Relaxed point defects in GaZr4N2 (P63/mmc)

Each is one defect in a periodic cell, named by the atoms that it adds and removes. Nearby atoms may have rearranged, and its site needn't be the most stable one. Unless it was free, the lattice is the bulk crystal's, which may come from another functional.

One N vacancy (Ga14N27Zr56, net moment 1.1 μB), relaxed in r2SCAN:
97
Lattice="-8.2132 -2.8451 0 6.5705 -5.6902 0 0 0 24.376" pbc="T T T"
Zr -1.636 -6.573 1.301
Zr -6.517 -3.832 1.301
Zr -1.703 -0.976 1.301
Zr 1.631 -6.657 1.377
Zr -3.285 -3.793 1.352
Zr -0.01 -3.774 1.377
Zr 3.307 -3.794 1.377
N -3.295 -5.683 2.628
N 0.01 -5.679 2.625
N 3.271 -5.687 2.625
N -1.643 -2.857 2.628
N 1.648 -2.859 2.625
N -4.917 -2.84 2.628
Zr 0.038 -7.564 3.88
Zr -1.647 -4.768 3.859
Zr -4.948 -4.725 3.859
Zr 1.643 -4.742 3.875
Zr 4.889 -4.72 3.88
Zr -3.261 -1.888 3.859
Zr 0.001 -1.941 3.88
Ga -1.652 -6.651 6.098
Ga 1.631 -6.659 6.093
Ga -6.576 -3.78 6.098
Ga -3.285 -3.793 6.087
Ga -0.012 -3.773 6.093
Ga 3.309 -3.794 6.093
Ga -1.628 -0.95 6.098
Zr -0.002 -7.588 8.315
Zr -4.928 -4.742 8.316
Zr -1.642 -4.742 8.316
Zr 1.643 -4.742 8.304
Zr 4.93 -4.743 8.315
Zr -3.286 -1.897 8.316
Zr 0 -1.894 8.315
N -3.285 -5.691 9.559
N 0.002 -5.688 9.556
N 3.283 -5.69 9.556
N -4.928 -2.845 9.559
N -1.642 -2.845 9.559
N 1.644 -2.848 9.556
N 0 0 9.561
Zr -1.642 -6.637 10.837
Zr 1.642 -6.638 10.834
Zr -6.57 -3.795 10.837
Zr -3.285 -3.793 10.836
Zr 0.001 -3.793 10.834
Zr 3.285 -3.794 10.834
Zr -1.644 -0.948 10.837
Zr -0.001 -7.588 13.55
Zr -4.928 -4.741 13.548
Zr -1.643 -4.742 13.548
Zr 1.643 -4.742 13.544
Zr 4.929 -4.743 13.55
Zr -3.285 -1.897 13.548
Zr 0 -1.895 13.55
N -3.285 -5.69 14.825
N -0.001 -5.691 14.823
N 3.286 -5.691 14.823
N -4.928 -2.845 14.825
N -1.643 -2.845 14.825
N 1.642 -2.844 14.823
N 0 0 14.828
Zr -1.643 -6.638 16.074
Zr 1.643 -6.637 16.066
Zr -6.57 -3.794 16.074
Zr -3.285 -3.793 16.069
Zr 0.001 -3.795 16.066
Zr 3.284 -3.794 16.066
Zr -1.643 -0.949 16.074
Ga 0.012 -7.582 18.283
Ga -4.924 -4.752 18.285
Ga -1.636 -4.734 18.285
Ga 1.643 -4.742 18.286
Ga 4.917 -4.734 18.283
Ga -3.296 -1.895 18.285
Ga -0.001 -1.91 18.283
Zr -1.641 -6.637 20.489
Zr 1.644 -6.633 20.51
Zr -6.57 -3.796 20.489
Zr -3.285 -3.793 20.504
Zr 0.004 -3.797 20.51
Zr 3.28 -3.795 20.51
Zr -1.645 -0.947 20.489
N -3.282 -5.69 21.735
N -0.005 -5.693 21.748
N 3.29 -5.694 21.748
N -4.93 -2.848 21.735
N -1.644 -2.842 21.735
N 1.643 -2.839 21.748
N 0 0 21.735
Zr -0.001 -7.591 23.008
Zr -4.915 -4.745 23.04
Zr -1.647 -4.729 23.04
Zr 1.643 -4.742 23.045
Zr 4.932 -4.741 23.008
Zr -3.294 -1.906 23.04
Zr -0.003 -1.894 23.008
